Relaxed surfaces of IrBi2 (P31m)

Miller indices refer to the conventional cell with roughly a = 6.5 Å, c = 6.2 Å. A slab's termination, or an adsorbate's site, needn't be the most stable one. Unless it was free, the lattice is the bulk crystal's, which may come from another functional.

A (0001) slab (12 Bi and 6 Ir atoms), relaxed in r2SCAN with the first 9 atoms held:
18
Lattice="6.6782 0 0 -3.3391 5.7835 0 0 0 24.2733" pbc="T T F"
Bi 0 0 5.978
Bi 3.339 1.928 6.875
Bi 0 3.856 6.875
Ir 4.975 0 8.07
Ir 0.852 1.475 8.07
Ir -2.488 4.309 8.07
Bi 2.544 0 9.613
Bi -1.272 2.203 9.613
Bi 2.067 3.58 9.613
Bi 0 0 12.169
Bi 3.339 1.928 13.075
Bi 0 3.856 13.075
Ir 4.986 0 14.27
Ir 0.846 1.466 14.27
Ir -2.493 4.318 14.27
Bi 2.545 0 15.81
Bi -1.273 2.204 15.81
Bi 2.067 3.579 15.81

A (0001) slab with H added as an adsorbate (12 Bi, 1 H and 6 Ir atoms), relaxed in r2SCAN with the first 9 atoms held:
19
Lattice="6.6782 0 0 -3.3391 5.7835 0 0 0 24.2733" pbc="T T F"
Bi 2.546 0 5.995
Bi -1.273 2.204 5.995
Bi 2.066 3.579 5.995
Ir 4.979 0 7.529
Ir 0.849 1.471 7.529
Ir -2.49 4.312 7.529
Bi 3.339 1.928 8.747
Bi 0 3.856 8.747
Bi 0 0 9.613
Bi -1.348 2.334 12.232
Bi 2.12 3.594 12.231
Bi -0.833 5.745 12.231
Ir 4.951 0.048 13.677
Ir 0.823 1.52 13.677
Ir -2.527 4.376 14.029
Bi 3.266 1.864 14.979
Bi 0.092 3.887 14.979
H -2.368 4.102 15.6
Bi -0.216 0.373 15.875

A (0001) slab with H added as an adsorbate (12 Bi, 1 H and 6 Ir atoms), relaxed in r2SCAN with the first 9 atoms held:
19
Lattice="6.6782 0 0 -3.3391 5.7835 0 0 0 24.2733" pbc="T T F"
Bi 2.546 0 5.995
Bi -1.273 2.204 5.995
Bi 2.066 3.579 5.995
Ir 4.979 0 7.529
Ir 0.849 1.471 7.529
Ir -2.49 4.312 7.529
Bi 3.339 1.928 8.747
Bi 0 3.856 8.747
Bi 0 0 9.613
Bi -1.284 2.224 12.143
Bi 2.583 0.033 12.268
Bi 2.019 3.563 12.268
Ir -2.47 4.279 13.733
Ir 4.982 0.035 13.876
Ir 0.818 1.487 13.876
H -0.822 1.423 14.483
Bi 3.289 1.945 15.036
Bi 0.01 3.908 15.036
Bi -3.197 5.537 15.957

A (0001) slab with H added as an adsorbate (12 Bi, 1 H and 6 Ir atoms), relaxed in r2SCAN with the first 9 atoms held:
19
Lattice="6.6782 0 0 -3.3391 5.7835 0 0 0 24.2733" pbc="T T F"
Bi 0 0 5.978
Bi 3.339 1.928 6.875
Bi 0 3.856 6.875
Ir 4.975 0 8.07
Ir 0.852 1.475 8.07
Ir -2.488 4.309 8.07
Bi 2.544 0 9.613
Bi -1.272 2.203 9.613
Bi 2.067 3.58 9.613
Bi 3.336 5.78 12.247
Bi 3.294 2.029 13.135
Bi -0.075 3.939 13.135
Ir 4.934 0.096 14.316
Ir 0.78 1.553 14.318
Ir 4.125 4.411 14.504
Bi 2.602 0.19 15.891
Bi 5.36 2.27 15.922
Bi 1.863 3.62 15.891
H 3.818 4.942 15.968

A (0001) slab with H added as an adsorbate (12 Bi, 1 H and 6 Ir atoms), relaxed in r2SCAN with the first 9 atoms held:
19
Lattice="6.6782 0 0 -3.3391 5.7835 0 0 0 24.2733" pbc="T T F"
Bi 0 0 5.978
Bi 3.339 1.928 6.875
Bi 0 3.856 6.875
Ir 4.975 0 8.07
Ir 0.852 1.475 8.07
Ir -2.488 4.309 8.07
Bi 2.544 0 9.613
Bi -1.272 2.203 9.613
Bi 2.067 3.58 9.613
Bi 0 0 12.216
Bi 3.339 1.928 13.154
Bi 0 3.856 13.154
Ir 4.987 0 14.371
Ir 0.846 1.465 14.371
Ir -2.493 4.319 14.371
H 0 0 15.123
Bi 2.625 0 15.934
Bi -1.312 2.273 15.934
Bi 2.027 3.511 15.934

A (0001) slab with CO added as an adsorbate (12 Bi, 1 C, 6 Ir and 1 O atoms), relaxed in r2SCAN with the first 9 atoms held:
20
Lattice="6.6782 0 0 -3.3391 5.7835 0 0 0 24.2733" pbc="T T F"
Bi 0 0 5.978
Bi 3.339 1.928 6.875
Bi 0 3.856 6.875
Ir 4.975 0 8.07
Ir 0.852 1.475 8.07
Ir -2.488 4.309 8.07
Bi 2.544 0 9.613
Bi -1.272 2.203 9.613
Bi 2.067 3.58 9.613
Bi 0.008 0.019 12.188
Bi 3.345 1.947 13.198
Bi 0.006 3.874 13.198
Ir 5.057 0.018 14.422
Ir 0.819 1.427 14.422
Ir -2.52 4.393 14.425
C 0.005 0.017 15.732
Bi 2.796 0.019 16.01
Bi -1.389 2.434 16.01
Bi 1.949 3.385 16.01
O 0.006 0.017 16.965

A (0001) slab (12 Bi and 6 Ir atoms), relaxed in r2SCAN with the first 9 atoms held:
18
Lattice="6.6782 0 0 -3.3391 5.7835 0 0 0 24.2733" pbc="T T F"
Bi 2.546 0 5.995
Bi -1.273 2.204 5.995
Bi 2.066 3.579 5.995
Ir 4.979 0 7.529
Ir 0.849 1.471 7.529
Ir -2.49 4.312 7.529
Bi 3.339 1.928 8.747
Bi 0 3.856 8.747
Bi 0 0 9.613
Bi 5.406 2.201 12.204
Bi 2.068 3.572 12.204
Bi -0.79 5.778 12.204
Ir 0.853 1.469 13.747
Ir 4.192 4.304 13.747
Ir 1.639 5.778 13.747
Bi 3.341 1.922 14.934
Bi 0.001 3.851 14.934
Bi 3.341 5.779 15.837
